Relaxed structures: I4/m Ti4O5(101) on Ia-3 Mg3P2(110)

4 cells of Ti4O5(101) on 1 of Mg3P2(110), with [11-1] along [1-1-1]; the film is strained by +1.6% and −2.9% in the plane and +0.7% along its normal. The learned potential PET-MAD placed the film on the substrate, for up to three pairs of terminations. DFT then relaxed up to 6 Å on each side of the interface, with the rest of the substrate held and the rest of the film rigid, and the same atoms of each slab alone.

The interface (60 Mg, 80 O, 40 P and 64 Ti atoms), relaxed in r2SCAN+rVV10:
244
Lattice="10.365 0 0 -3.455 9.7722 0 0 0 48" pbc="T T F"
P 1.97 6.042 6.886
P -1.824 8.316 7.074
Mg 5.913 1.076 7.176
P 4.918 3.377 7.152
P 8.389 1.398 7.307
Mg 4.399 5.837 7.272
Mg 6.279 9.114 7.27
Mg -0.38 6.368 7.418
Mg 2.368 3.721 7.538
Mg 7.32 3.669 7.635
Mg -0.865 9.647 8.912
Mg 2.407 7.288 9.02
P 5.074 7.511 9.027
Mg -0.622 2.533 9.196
P -1.613 4.895 9.241
Mg 7.602 7.211 9.22
P 1.683 9.751 9.287
Mg 7.687 0.139 9.531
P 1.855 2.284 9.494
Mg 4.47 2.453 9.533
Mg 4.535 6.312 11.225
P -1.575 8.423 11.201
Mg 7.545 3.701 11.253
Mg -0.594 6.023 11.338
P 8.79 1.45 11.393
P 1.907 6.345 11.392
Mg 0.948 0.952 11.546
Mg 2.387 3.877 11.479
Mg 0.928 8.777 11.538
P 5.031 3.797 11.581
Mg 7.876 -0.001 13.222
P 8.474 5.002 13.297
Mg -2.626 7.52 13.276
Mg 4.284 2.156 13.443
P 1.727 2.443 13.497
P 5.182 7.329 13.497
Mg -0.829 2.73 13.552
Mg 2.626 7.139 13.718
P 1.891 9.657 13.697
Mg 5.944 4.887 13.773
P 8.801 1.106 15.413
Mg 1.055 1.015 15.529
Mg 2.489 3.903 15.474
Mg -0.966 5.869 15.476
P 5.019 3.434 15.613
P -1.891 8.32 15.613
Mg 5.855 8.374 15.75
Mg 0.605 8.662 15.697
Mg 6.305 1.204 15.752
P 1.564 6.223 15.813
Mg 9.31 2.413 17.508
P 1.564 2.558 17.529
Mg 6.081 4.79 17.453
P 5.182 0 17.729
P -1.728 4.886 17.729
Mg 2.85 7.458 17.674
Mg 4.06 2.314 17.783
P 5.346 7.214 17.928
Mg -2.4 7.36 17.95
Mg 0.829 4.982 18.004
P 5.346 3.549 19.645
Mg 1.055 1.398 19.707
Mg 0.605 8.568 19.706
Mg 6.305 1.11 19.76
P 8.801 1.452 19.845
P 1.891 6.338 19.845
Mg 5.855 8.757 19.929
Mg 7.876 3.904 19.981
Mg 4.421 5.869 19.983
P -1.891 8.666 20.044
P 4.991 0.12 21.677
Mg 4.234 2.668 21.72
Mg 1.014 4.869 21.714
Mg 7.738 7.019 21.893
P 1.721 2.402 22.035
P 5.168 7.333 21.989
Mg 2.612 7.63 22.058
Mg 9.541 2.28 22.159
P -1.521 4.776 22.166
Mg -0.953 9.714 22.288
Mg 6.014 1.061 23.697
P 1.94 5.972 23.969
Mg 5.979 8.823 23.957
P 5.024 3.484 24.077
Mg 7.547 3.731 24.141
Mg 4.54 5.968 24.054
P -1.905 8.18 24.062
P 8.447 1.315 24.199
Mg 2.412 3.478 24.303
Mg -0.573 5.98 24.32
P 1.538 9.637 25.585
Mg -1.043 9.539 26.038
Mg -0.614 2.249 26.054
Mg 2.42 7.283 26.092
P 5.062 7.965 26.188
Mg 4.562 2.246 26.345
P 8.599 4.561 26.295
Mg 7.605 7.016 26.289
Mg 7.366 0.61 26.636
P 1.763 2.459 26.607
Ti 0.413 4.444 27.818
O 9.102 1.249 27.927
Ti 6.606 9.087 27.917
Ti 1.361 9.275 27.932
Ti 5.889 4.33 27.958
O 4.065 1.319 28.367
O 4.948 6.087 28.419
O -0.299 6.213 28.403
Ti 8.267 3.156 28.474
Ti 4.012 7.903 28.501
Ti 3.076 3.162 28.588
Ti -1.211 8.021 28.604
O 6.649 0.027 28.686
O 2.196 4.914 28.795
O -2.144 9.754 28.904
Ti 0.652 1.846 28.965
O 7.443 4.873 29.094
Ti 5.84 1.857 29.195
Ti 1.48 6.726 29.207
Ti 6.661 6.625 29.41
O -0.258 3.568 29.53
O 4.942 3.626 29.611
O 0.645 8.508 29.647
O 5.8 8.455 29.595
Ti 3.011 0.427 29.827
Ti 8.284 0.442 29.805
Ti 3.865 5.304 29.846
Ti -1.188 5.296 29.957
O 2.257 2.322 30.287
O 7.528 2.33 30.299
O 3.167 7.222 30.324
O -1.98 7.205 30.377
O -0.401 1.157 30.827
O 4.749 1.118 30.952
O 0.484 6.012 30.993
O 5.566 5.994 31.04
Ti 4.02 3.025 31.292
Ti 9.238 3.043 31.308
Ti -0.274 7.922 31.313
Ti 4.89 7.938 31.295
O 3.969 9.707 31.701
O 3.096 4.811 31.76
O 8.258 4.806 31.796
O -1.202 9.693 31.752
Ti 1.221 1.675 32.031
Ti 6.455 1.709 32.052
Ti 2.157 6.628 32.092
Ti 7.326 6.626 32.074
O 0.532 3.474 32.397
O 5.689 3.478 32.405
O 1.384 8.397 32.409
O 6.563 8.405 32.387
Ti 4.084 0.392 32.715
Ti 9.27 0.415 32.656
Ti -0.267 5.226 32.715
Ti 4.916 5.239 32.751
O 3.1 2.2 32.968
O 8.32 2.213 32.972
O -1.168 7.089 32.997
O 4.02 7.105 32.989
Ti 2.167 3.944 33.513
Ti 7.349 3.944 33.513
Ti -2.152 8.83 33.513
Ti 3.031 8.83 33.513
O 0.485 0.972 33.839
O 5.667 0.972 33.839
O 1.349 5.858 33.839
O 6.531 5.858 33.839
O -1.242 4.722 34.45
O 3.94 4.722 34.45
O -0.378 9.608 34.45
O 4.804 9.608 34.45
Ti 2.26 1.754 34.781
Ti 7.442 1.754 34.781
Ti -2.059 6.64 34.781
Ti 3.124 6.64 34.781
O 1.271 3.454 35.313
O 6.454 3.454 35.313
O 2.135 8.34 35.313
O 7.318 8.34 35.313
Ti 4.75 0.415 35.638
Ti 9.933 0.415 35.638
Ti 0.432 5.301 35.638
Ti 5.614 5.301 35.638
O 3.949 2.159 35.913
O 9.131 2.159 35.913
O -0.37 7.045 35.913
O 4.812 7.045 35.913
Ti 3.1 3.905 36.179
Ti 8.282 3.905 36.179
Ti -1.219 8.791 36.179
Ti 3.963 8.791 36.179
O 1.434 0.863 36.504
O 6.617 0.863 36.504
O 2.298 5.749 36.504
O 7.48 5.749 36.504
Ti 0.43 2.553 36.974
Ti 5.612 2.553 36.974
Ti 1.293 7.439 36.974
Ti 6.476 7.439 36.974
O -0.418 4.49 37.307
O 4.764 4.49 37.307
O 0.445 9.376 37.307
O 5.628 9.376 37.307
O 2.093 3.32 37.982
O 7.275 3.32 37.982
O -2.226 8.206 37.982
O 2.956 8.206 37.982
Ti 0.432 0.34 38.272
Ti 5.615 0.34 38.272
Ti 1.296 5.226 38.272
Ti 6.479 5.226 38.272
O -0.508 2.12 38.712
O 4.674 2.12 38.712
O 0.355 7.007 38.712
O 5.538 7.007 38.712
Ti 3.743 3.941 39.009
Ti 8.925 3.941 39.009
Ti -0.576 8.828 39.009
Ti 4.606 8.828 39.009
O 2.124 0.823 39.419
O 7.307 0.823 39.419
O 2.988 5.709 39.419
O 8.171 5.709 39.419
O 0.319 4.393 39.945
O 5.501 4.393 39.945
O 1.183 9.279 39.945
O 6.365 9.279 39.945
Ti 1.242 2.56 39.95
Ti 6.425 2.56 39.95
Ti 2.106 7.446 39.95
Ti 7.289 7.446 39.95
Ti 3.93 1.354 40.3
Ti 9.113 1.354 40.3
Ti -0.389 6.24 40.3
Ti 4.794 6.24 40.3
O 2.948 3.076 40.59
O 8.131 3.076 40.59
O -1.371 7.963 40.59
O 3.812 7.963 40.59
O 0.225 1.88 41.268
O 5.407 1.88 41.268
O 1.088 6.766 41.268
O 6.271 6.766 41.268

The strained slab of I4/m Ti4O5(101) alone (80 O and 64 Ti atoms), relaxed in r2SCAN+rVV10:
144
Lattice="10.365 0 0 -3.455 9.7722 0 0 0 26.88" pbc="T T F"
O 3.976 1.29 6.849
O 9.158 1.286 6.848
O -0.343 6.173 6.847
Ti 0.595 4.432 6.863
Ti 5.782 4.436 6.863
O 4.84 6.175 6.85
Ti 1.46 9.321 6.863
Ti 6.646 9.319 6.863
Ti 3.127 2.978 7.321
Ti 8.313 2.976 7.316
Ti -1.188 7.862 7.317
Ti 3.991 7.864 7.321
O 2.354 4.88 7.521
O 7.539 4.879 7.524
O -1.963 9.765 7.523
O 3.218 9.766 7.522
Ti 0.566 1.752 7.946
Ti 5.75 1.753 7.947
Ti 1.429 6.639 7.946
Ti 6.614 6.639 7.948
O -0.243 3.615 8.382
O 4.944 3.618 8.38
O 0.622 8.502 8.382
O 5.807 8.503 8.38
Ti 3.114 0.5 8.594
Ti 8.295 0.499 8.594
Ti -1.204 5.387 8.594
Ti 3.976 5.385 8.594
O 2.279 2.343 9.071
O 7.463 2.344 9.07
O -2.038 7.231 9.07
O 3.142 7.229 9.071
O -0.417 1.193 9.726
O 4.766 1.194 9.727
O 0.447 6.079 9.727
O 5.629 6.079 9.726
Ti 3.989 3.102 10.039
Ti 9.172 3.101 10.043
Ti -0.329 7.987 10.042
Ti 4.853 7.988 10.04
O 3.058 4.843 10.481
O 8.241 4.843 10.481
O -1.261 9.729 10.481
O 3.922 9.729 10.481
Ti 1.28 1.756 10.831
Ti 6.465 1.758 10.832
Ti 2.145 6.643 10.832
Ti 7.328 6.643 10.831
O 0.498 3.527 11.134
O 5.679 3.528 11.134
O 1.361 8.414 11.134
O 6.543 8.414 11.134
Ti 4.026 0.395 11.46
Ti 9.209 0.395 11.46
Ti -0.293 5.281 11.46
Ti 4.89 5.282 11.46
O 3.136 2.25 11.727
O 8.32 2.25 11.729
O -1.182 7.136 11.729
O 4 7.136 11.728
Ti 2.14 3.97 12.25
Ti 7.322 3.97 12.25
Ti -2.179 8.856 12.25
Ti 3.003 8.856 12.25
O 0.458 0.998 12.576
O 5.64 0.998 12.576
O 1.321 5.884 12.576
O 6.504 5.884 12.576
O -1.269 4.748 13.187
O 3.913 4.748 13.187
O -0.406 9.634 13.187
O 4.777 9.634 13.187
Ti 2.233 1.78 13.518
Ti 7.415 1.78 13.518
Ti -2.086 6.666 13.518
Ti 3.096 6.666 13.518
O 1.244 3.48 14.05
O 6.427 3.48 14.05
O 2.108 8.366 14.05
O 7.29 8.366 14.05
Ti 4.723 0.441 14.375
Ti 9.906 0.441 14.375
Ti 0.404 5.327 14.375
Ti 5.587 5.327 14.375
O 3.921 2.185 14.65
O 9.104 2.185 14.65
O -0.397 7.071 14.65
O 4.785 7.071 14.65
Ti 3.072 3.931 14.916
Ti 8.255 3.931 14.916
Ti -1.246 8.817 14.916
Ti 3.936 8.817 14.916
O 1.407 0.889 15.241
O 6.589 0.889 15.241
O 2.27 5.775 15.241
O 7.453 5.775 15.241
Ti 0.402 2.579 15.711
Ti 5.585 2.579 15.711
Ti 1.266 7.465 15.711
Ti 6.449 7.465 15.711
O -0.446 4.516 16.044
O 4.737 4.516 16.044
O 0.418 9.402 16.044
O 5.601 9.402 16.044
O 2.065 3.346 16.719
O 7.248 3.346 16.719
O -2.253 8.232 16.719
O 2.929 8.232 16.719
Ti 0.405 0.366 17.009
Ti 5.588 0.366 17.009
Ti 1.269 5.252 17.009
Ti 6.452 5.252 17.009
O -0.535 2.147 17.45
O 4.647 2.147 17.45
O 0.328 7.033 17.45
O 5.511 7.033 17.45
Ti 3.715 3.967 17.746
Ti 8.898 3.967 17.746
Ti -0.603 8.854 17.746
Ti 4.579 8.854 17.746
O 2.097 0.849 18.156
O 7.28 0.849 18.156
O 2.961 5.735 18.156
O 8.143 5.735 18.156
Ti 1.215 2.586 18.687
Ti 6.398 2.586 18.687
O 0.292 4.419 18.682
O 5.474 4.419 18.682
Ti 2.079 7.472 18.687
Ti 7.261 7.472 18.687
O 1.155 9.305 18.682
O 6.338 9.305 18.682
Ti 3.903 1.38 19.037
Ti 9.085 1.38 19.037
Ti -0.416 6.266 19.037
Ti 4.767 6.266 19.037
O 2.921 3.102 19.328
O 8.103 3.102 19.328
O -1.398 7.989 19.328
O 3.785 7.989 19.328
O 0.197 1.906 20.005
O 5.38 1.906 20.005
O 1.061 6.792 20.005
O 6.244 6.792 20.005

The interface (60 Mg, 80 O, 40 P and 64 Ti atoms), relaxed in r2SCAN+rVV10:
244
Lattice="10.365 0 0 -3.455 9.7722 0 0 0 48" pbc="T T F"
P 4.991 0.206 6.935
Mg 4.308 2.537 7.076
Mg 0.942 4.81 7.088
P 5.168 7.393 7.091
P 1.788 2.481 7.162
P -1.514 4.699 7.314
Mg 7.427 6.688 7.348
Mg 2.829 7.98 7.375
Mg -0.648 2.337 7.621
Mg 2.648 0.105 7.668
P 1.909 6.114 8.988
Mg 5.914 1.007 9.123
Mg 4.548 5.986 9.091
Mg 5.895 8.783 9.056
P -1.925 8.296 9.221
P 5.062 3.515 9.296
Mg 2.455 3.569 9.431
Mg 7.559 3.778 9.356
Mg -0.598 6.092 9.395
P 8.465 1.343 9.492
Mg -0.837 9.653 11.119
Mg 2.422 7.316 11.173
P 5.008 7.455 11.203
P 5.178 0.009 11.399
Mg -0.607 2.58 11.359
P -1.721 4.902 11.395
Mg 7.49 7.204 11.447
P 1.894 2.333 11.57
Mg 4.51 2.474 11.604
Mg 7.739 0.096 11.658
P -1.564 8.435 13.298
Mg 7.515 3.682 13.36
Mg -0.605 5.996 13.414
Mg 4.51 6.284 13.361
P 8.801 1.452 13.498
P 1.891 6.338 13.498
Mg 0.966 0.983 13.637
Mg 2.4 3.871 13.582
Mg 0.966 8.79 13.635
P 5.019 3.78 13.698
Mg 7.876 -0.001 15.338
P 8.474 5.002 15.414
Mg -2.626 7.52 15.393
Mg 4.284 2.156 15.559
P 1.727 2.443 15.614
P 5.182 7.329 15.614
Mg -0.829 2.73 15.668
Mg 2.626 7.139 15.835
P 1.891 9.657 15.814
Mg 5.944 4.887 15.89
P 8.801 1.106 17.53
Mg 1.055 1.015 17.646
Mg 2.489 3.903 17.591
Mg -0.966 5.869 17.593
P 5.019 3.434 17.73
P -1.891 8.32 17.73
Mg 0.605 8.662 17.814
Mg 6.305 1.204 17.868
P 1.564 6.223 17.929
Mg 5.855 8.374 17.867
Mg 9.31 2.413 19.624
P 1.564 2.558 19.646
Mg 6.081 4.79 19.57
P 5.182 0 19.846
P -1.728 4.886 19.846
Mg 2.85 7.458 19.791
Mg 4.06 2.314 19.9
P 5.346 7.214 20.045
Mg 0.829 4.982 20.121
Mg -2.4 7.36 20.066
P 5.4 3.53 21.692
Mg 1.004 1.419 21.8
Mg 0.584 8.542 21.811
Mg 6.304 1.081 21.867
P 8.78 1.459 22.01
P 1.913 6.339 21.988
Mg 4.436 5.822 22.117
Mg 5.884 8.749 22.065
Mg 7.92 3.958 22.183
P -1.893 8.698 22.156
Mg 4.132 2.536 23.559
P 4.864 0.038 23.899
P 1.655 2.562 24.03
Mg 0.983 5.094 23.981
Mg 7.809 7.058 24.092
P 5.288 7.264 24.066
Mg 2.84 7.698 24.056
Mg 2.234 0.118 24.351
Mg 9.511 2.328 24.356
P -1.469 4.843 24.411
P 5.115 3.553 25.564
Mg 5.883 1.054 26.04
Mg 5.711 8.786 25.964
P 2.374 6.276 26.118
Mg 2.573 3.514 26.179
P -2.092 8.406 26.242
Mg 7.472 3.86 26.262
Mg 0.568 8.333 26.288
Mg 5.019 5.986 26.495
P 8.614 1.322 26.557
Ti 0.563 0.691 27.753
Ti -1.375 5.873 27.76
Ti 2.885 8.101 27.837
Ti 4.806 3.228 27.914
O 5.012 7.846 27.86
O 2.472 0.616 28.315
O 6.764 3.104 28.307
O 0.592 5.517 28.333
Ti 2.631 5.276 28.448
Ti 7.09 7.683 28.403
Ti 4.478 0.354 28.546
Ti 8.832 2.783 28.544
O 4.705 5.125 28.617
O 0.413 2.544 28.735
O 6.427 0.067 28.835
Ti 8.402 0.066 28.905
O -1.373 7.457 29.006
Ti 6.732 4.978 29.084
Ti 2.349 2.457 29.17
Ti 0.536 7.301 29.32
O 8.666 4.716 29.5
O 2.548 7.141 29.519
O 6.874 9.552 29.465
O 4.314 2.264 29.591
Ti 4.526 6.79 29.73
Ti 6.276 1.811 29.767
Ti 0.22 4.25 29.787
Ti -1.549 9.233 29.863
O 8.317 1.73 30.224
O 2.271 4.232 30.248
O 6.565 6.696 30.218
O 0.509 9.129 30.299
O 4.648 8.61 30.761
O 2.014 1.264 30.924
O 6.358 3.688 30.88
O 0.313 6.082 30.967
Ti 8.398 3.636 31.205
Ti 2.374 6.088 31.211
Ti 6.668 8.545 31.232
Ti 4.072 1.208 31.256
O 4.345 5.808 31.628
O 6.053 0.924 31.684
O 0.017 3.348 31.691
O -1.711 8.224 31.717
Ti 8.052 0.541 31.964
Ti 2.038 3.07 31.999
Ti 6.338 5.488 31.986
Ti 0.317 7.951 32.006
O 9.977 0.485 32.323
O 3.965 2.934 32.338
O 8.263 5.356 32.325
O 2.248 7.816 32.313
Ti 5.884 2.81 32.641
Ti 4.176 7.707 32.587
Ti 1.528 0.321 32.652
Ti -0.188 5.212 32.677
O 3.584 0.094 32.929
O 7.919 2.488 32.892
O 1.873 4.981 32.909
O 6.191 7.418 32.899
Ti -0.491 2.187 33.439
Ti 3.828 4.63 33.439
Ti -2.218 7.073 33.439
Ti 2.1 9.516 33.439
O 1.587 2.053 33.765
O 5.906 4.496 33.765
O -0.14 6.94 33.765
O 4.178 9.383 33.765
O 5.698 1.675 34.377
O -0.348 4.118 34.377
O 3.971 6.561 34.377
O -2.076 9.004 34.377
Ti 7.779 1.544 34.707
Ti 1.733 3.987 34.707
Ti 6.051 6.431 34.707
Ti 0.005 8.874 34.707
O 9.711 1.179 35.239
O 3.665 3.622 35.239
O 7.984 6.065 35.239
O 1.938 8.508 35.239
Ti 1.367 1.003 35.564
Ti 5.686 3.446 35.564
Ti -0.36 5.889 35.564
Ti 3.959 8.332 35.564
O 3.279 0.828 35.839
O 7.598 3.271 35.839
O 1.551 5.714 35.839
O 5.87 8.158 35.839
Ti 5.208 0.61 36.105
Ti -0.838 3.053 36.105
Ti 3.48 5.496 36.105
Ti -2.566 7.939 36.105
O 7.214 0.469 36.43
O 1.168 2.912 36.43
O 5.486 5.355 36.43
O -0.56 7.798 36.43
Ti 9.143 0.085 36.9
Ti 3.096 2.528 36.9
Ti 7.415 4.971 36.9
Ti 1.369 7.414 36.9
O 5.204 2.374 37.234
O -0.842 4.817 37.234
O 3.477 7.26 37.234
O -2.569 9.703 37.234
O 9.311 1.909 37.908
O 3.265 4.352 37.908
O 7.584 6.795 37.908
O 1.537 9.238 37.908
Ti 1.008 1.793 38.199
Ti 5.327 4.236 38.199
Ti -0.719 6.679 38.199
Ti 3.599 9.122 38.199
O 3.001 1.5 38.639
O 7.32 3.943 38.639
O 1.273 6.386 38.639
O 5.592 8.829 38.639
Ti 5.028 1.228 38.936
Ti -1.018 3.672 38.936
Ti 3.301 6.115 38.936
Ti -2.746 8.558 38.936
O 6.946 1.106 39.345
O 0.9 3.549 39.345
O 5.219 5.992 39.345
O -0.828 8.435 39.345
O 0.549 0.594 39.872
Ti 8.878 0.854 39.877
O 4.868 3.037 39.872
Ti 2.831 3.297 39.877
O -1.179 5.48 39.872
Ti 7.15 5.74 39.877
O 3.14 7.923 39.872
Ti 1.104 8.183 39.877
Ti 2.526 0.543 40.227
Ti 6.845 2.986 40.227
Ti 0.799 5.429 40.227
Ti 5.117 7.872 40.227
O 4.478 0.191 40.517
O 8.796 2.634 40.517
O 2.75 5.077 40.517
O 7.069 7.52 40.517
O 2.53 2.111 41.194
O 6.849 4.554 41.194
O 0.802 6.997 41.194
O 5.121 9.44 41.194

The interface (60 Mg, 80 O, 40 P and 64 Ti atoms), relaxed in r2SCAN+rVV10:
244
Lattice="10.365 0 0 -3.455 9.7722 0 0 0 48" pbc="T T F"
P 4.991 0.206 7.073
Mg 4.308 2.537 7.213
Mg 0.942 4.81 7.225
P 5.168 7.393 7.229
P 1.788 2.481 7.3
P -1.514 4.699 7.452
Mg 7.427 6.688 7.486
Mg 2.829 7.98 7.512
Mg 2.648 0.105 7.806
Mg -0.648 2.337 7.759
P 1.909 6.114 9.125
Mg 4.548 5.986 9.228
Mg 5.895 8.783 9.193
Mg 5.914 1.007 9.261
P 5.062 3.515 9.434
P -1.925 8.296 9.358
Mg 7.559 3.778 9.494
Mg -0.598 6.092 9.533
P 8.465 1.343 9.63
Mg 2.455 3.569 9.568
Mg 2.422 7.316 11.311
P 5.008 7.455 11.341
Mg -0.837 9.653 11.256
P 5.178 0.009 11.536
Mg -0.607 2.58 11.497
P -1.721 4.902 11.533
Mg 7.49 7.204 11.584
P 1.894 2.333 11.708
Mg 4.51 2.474 11.741
Mg 7.739 0.096 11.796
P -1.564 8.435 13.436
Mg 7.515 3.682 13.497
Mg 4.51 6.284 13.499
P 8.801 1.452 13.636
Mg -0.605 5.996 13.552
P 1.891 6.338 13.636
Mg 2.4 3.871 13.72
Mg 0.966 0.983 13.774
P 5.019 3.78 13.836
Mg 0.966 8.79 13.773
Mg 7.876 -0.001 15.476
Mg -2.626 7.52 15.53
P 8.474 5.002 15.552
Mg 4.284 2.156 15.697
P 1.727 2.443 15.752
Mg -0.829 2.73 15.806
P 5.182 7.329 15.752
Mg 5.944 4.887 16.027
Mg 2.626 7.139 15.973
P 1.891 9.657 15.951
P 8.801 1.106 17.667
Mg 2.489 3.903 17.729
Mg -0.966 5.869 17.73
Mg 1.055 1.015 17.783
P 5.019 3.434 17.867
P -1.891 8.32 17.867
Mg 6.305 1.204 18.006
Mg 5.855 8.374 18.004
Mg 0.605 8.662 17.951
P 1.564 6.223 18.067
Mg 6.081 4.79 19.707
Mg 9.31 2.413 19.762
P 1.564 2.558 19.783
Mg 2.85 7.458 19.928
P 5.182 0 19.983
Mg 4.06 2.314 20.038
P -1.728 4.886 19.983
P 5.346 7.214 20.183
Mg -2.4 7.36 20.204
Mg 0.829 4.982 20.259
Mg 0.993 1.33 21.904
Mg 0.561 8.55 21.933
Mg 6.275 1.112 22.016
P 8.749 1.39 22.033
P 5.325 3.54 21.991
P 1.953 6.364 22.044
Mg 7.87 3.898 22.26
Mg 4.487 5.872 22.281
Mg 5.889 8.69 22.258
P -1.907 8.63 22.364
Mg 0.871 5.035 23.808
P 4.947 0.08 23.909
Mg 4.128 2.524 24.04
P 1.532 2.463 24.074
Mg 2.807 7.728 24.104
Mg 9.367 2.242 24.363
Mg -2.47 7.08 24.376
P 5.334 7.246 24.385
P -1.554 4.766 24.514
Mg 2.47 0.013 24.592
P 2.044 6.25 25.92
P 7.765 1.451 26.145
Mg 1.993 3.821 26.138
Mg 7.13 3.845 26.102
Mg 5.34 0.275 26.361
Mg 5.502 8.953 26.379
P -1.184 7.983 26.467
P 3.877 2.41 26.702
Mg 4.508 5.905 26.703
Mg -0.279 5.628 26.896
O 0.804 3.912 27.792
O 6.189 4.067 27.851
O 1.75 8.949 27.986
O 6.73 8.921 28.021
Ti 2.532 7.083 28.267
Ti 7.732 7.166 28.278
Ti 1.878 2.136 28.353
Ti 7.006 2.084 28.397
O -1.7 5.227 28.451
O 3.509 5.225 28.58
O 2.534 0.353 28.745
Ti -0.095 8.332 28.714
O 7.719 0.26 28.815
Ti -0.832 3.348 28.931
Ti 4.405 3.37 28.854
O 0.767 6.547 29.086
Ti 5.122 8.218 29.058
O 0.071 1.661 29.244
O 6.057 6.505 29.252
O 5.272 1.672 29.392
Ti 1.681 4.806 29.575
Ti 6.874 4.762 29.594
Ti -2.72 9.635 29.644
Ti 2.51 9.629 29.745
O -1.829 7.822 29.941
O 2.568 2.99 29.961
O 7.713 2.955 30.019
O 3.25 7.767 30.004
Ti -0.83 6.078 30.204
Ti 3.541 1.221 30.284
Ti 8.738 1.212 30.269
Ti 4.363 6.084 30.278
O -0.053 4.197 30.655
O 5.182 4.21 30.697
O 0.774 9.065 30.687
O 6.02 9.08 30.762
O 1.809 0.54 31.348
O 2.659 5.408 31.326
O 7.856 5.419 31.318
O 7.012 0.521 31.394
Ti -0.922 8.368 31.647
Ti 3.426 3.483 31.67
Ti 8.604 3.488 31.687
Ti 4.272 8.339 31.651
O 9.556 1.73 32.144
O 0.039 6.613 32.09
O 5.227 6.599 32.143
O 4.374 1.725 32.154
Ti 0.974 4.811 32.426
Ti 6.186 4.808 32.431
Ti 1.834 9.678 32.447
Ti -3.319 9.698 32.466
O 1.752 3.042 32.76
O 6.942 3.034 32.782
O -2.569 7.916 32.767
O 2.614 7.921 32.782
Ti 2.536 1.284 33.094
Ti 7.731 1.278 33.113
Ti -1.771 6.163 33.073
Ti 3.396 6.162 33.098
O -0.883 4.309 33.354
O 4.299 4.309 33.354
O -0.019 9.195 33.354
O 5.163 9.195 33.354
Ti 0.102 2.612 33.888
Ti 5.285 2.612 33.888
Ti 0.966 7.499 33.888
Ti 6.149 7.499 33.888
O 0.921 0.698 34.215
O 6.103 0.698 34.215
O 1.784 5.584 34.215
O 6.967 5.584 34.215
O 3.511 1.834 34.826
O 8.694 1.834 34.826
O -0.807 6.72 34.826
O 4.375 6.72 34.826
Ti 0.009 4.802 35.156
Ti 5.192 4.802 35.156
Ti 0.873 9.688 35.156
Ti 6.056 9.688 35.156
O 0.998 3.102 35.688
O 6.18 3.102 35.688
O 1.862 7.988 35.688
O 7.044 7.988 35.688
Ti 1.838 1.255 36.013
Ti 7.02 1.255 36.013
Ti 2.701 6.141 36.013
Ti 7.884 6.141 36.013
O 3.539 4.388 36.243
O 8.722 4.388 36.243
O -0.779 9.275 36.243
O 4.403 9.275 36.243
Ti -0.831 2.641 36.537
Ti 4.352 2.641 36.537
Ti 0.033 7.527 36.537
Ti 5.216 7.527 36.537
O -0.017 0.807 36.894
O 5.166 0.807 36.894
O 0.847 5.693 36.894
O 6.03 5.693 36.894
Ti 1.876 4.004 37.33
Ti 7.059 4.004 37.33
Ti -2.442 8.89 37.33
Ti 2.74 8.89 37.33
O 2.698 2.078 37.682
O 7.881 2.078 37.682
O -1.62 6.964 37.682
O 3.562 6.964 37.682
O 0.165 3.218 38.325
O 5.348 3.218 38.325
O 1.029 8.104 38.325
O 6.212 8.104 38.325
Ti 1.004 1.329 38.679
Ti 6.187 1.329 38.679
Ti 1.868 6.215 38.679
Ti 7.05 6.215 38.679
O 2.805 4.428 39.041
O 7.988 4.428 39.041
O -1.514 9.314 39.041
O 3.669 9.314 39.041
Ti 3.656 2.594 39.484
Ti 8.839 2.594 39.484
Ti -0.662 7.48 39.484
Ti 4.52 7.48 39.484
O 4.535 0.837 39.819
O 9.717 0.837 39.819
O 0.216 5.723 39.819
O 5.398 5.723 39.819
Ti 0.927 3.884 40.101
Ti 6.109 3.884 40.101
Ti 1.79 8.77 40.101
Ti 6.973 8.77 40.101
O 1.875 2.17 40.444
O 7.057 2.17 40.444
O -2.444 7.056 40.444
O 2.738 7.056 40.444
Ti 2.741 0.389 40.548
Ti 7.924 0.389 40.548
Ti -1.578 5.275 40.548
Ti 3.605 5.275 40.548
O -0.713 3.54 41.049
O 4.47 3.54 41.049
O 0.151 8.426 41.049
O 5.333 8.426 41.049
